Relaxed point defects in AgNbO3 (R3c)

Each is one defect in a periodic cell, named by the atoms that it adds and removes. Nearby atoms may have rearranged, and its site needn't be the most stable one. Unless it was free, the lattice is the bulk crystal's, which may come from another functional.

One O vacancy (Ag16Nb16O47), relaxed in PBEsol:
79
Lattice="5.4837 9.4981 0 0 -18.9962 0 0 6.3321 -9.2377" pbc="T T T"
Nb 0.013 -12.654 -9.051
Nb 2.767 1.422 -9.121
Nb 2.704 -7.942 -9.029
Nb 5.433 6.371 -9.03
O 2.268 3.138 -8.215
O 1.603 5.793 -8.197
O 1.528 -9.023 -8.059
O 4.298 -4.254 -8.075
O 1.557 -3.618 -8.098
O 1.562 0.418 -8.087
O 4.302 1.174 -8.055
O 4.298 5.136 -8.136
O 4.306 10.572 -8.105
Ag 0.039 -6.319 -8.002
O 2.376 -6.313 -8.041
O 5.159 -1.569 -8.033
O 5.041 7.891 -7.99
Ag 5.364 12.657 -8.024
Ag 2.764 -1.594 -7.921
Nb 2.679 4.452 -6.928
Ag 2.778 7.213 -6.877
Nb 2.687 -4.697 -6.734
Nb 5.478 0.036 -6.723
Nb 5.45 9.509 -6.699
O 0.384 -7.812 -5.777
O 3.143 -3.096 -5.805
O 3.895 -0.418 -5.783
O 0.396 1.66 -5.816
O 3.904 3.607 -5.792
O 1.175 4.326 -5.813
Ag 0.071 -12.621 -5.661
Ag 2.725 -7.817 -5.743
O 3.919 -5.806 -5.745
O 1.124 -5.095 -5.746
O 1.152 -1.112 -5.747
O 3.907 9.204 -5.657
O 1.16 -10.484 -5.643
Ag 2.72 1.576 -5.627
Ag 4.824 6.182 -5.528
Nb 0.062 -6.33 -4.403
Nb 5.466 -6.32 -4.426
Nb 2.69 -1.588 -4.436
Nb 2.748 -10.977 -4.269
Ag 2.764 4.891 -3.76
O 2.277 -9.329 -3.458
O 5.142 -4.702 -3.47
O 1.535 -2.711 -3.464
O 4.303 -2.055 -3.494
O 2.373 0.03 -3.462
O 4.324 2.076 -3.453
O 1.612 2.765 -3.498
O 1.594 -12.175 -3.423
O 4.329 -7.441 -3.439
O 1.614 -6.707 -3.418
Ag 2.786 -4.688 -3.418
Ag 0.041 0.043 -3.35
Ag 5.389 0.009 -3.367
O 5.083 4.775 -3.436
O 4.324 7.53 -3.408
Nb 2.723 -7.94 -2.102
Nb 0.003 -3.204 -2.066
Nb 5.445 -3.13 -2.095
Nb 2.722 1.639 -2.118
O 0.381 -11.006 -1.204
O 3.226 -6.291 -1.184
O 1.191 -4.347 -1.157
O 0.385 -1.572 -1.167
O 1.153 1.145 -1.174
O 3.091 3.223 -1.161
Ag 0.086 -15.801 -1.094
O 1.168 -13.739 -1.121
O 3.918 -9.042 -1.148
O 1.183 -8.29 -1.084
O 3.889 -3.598 -1.147
Ag 2.744 -1.542 -1.141
O 3.932 0.52 -1.147
O 3.908 5.897 -1.121
Ag 2.722 -11.084 -0.977
Ag 5.421 3.167 -1.009
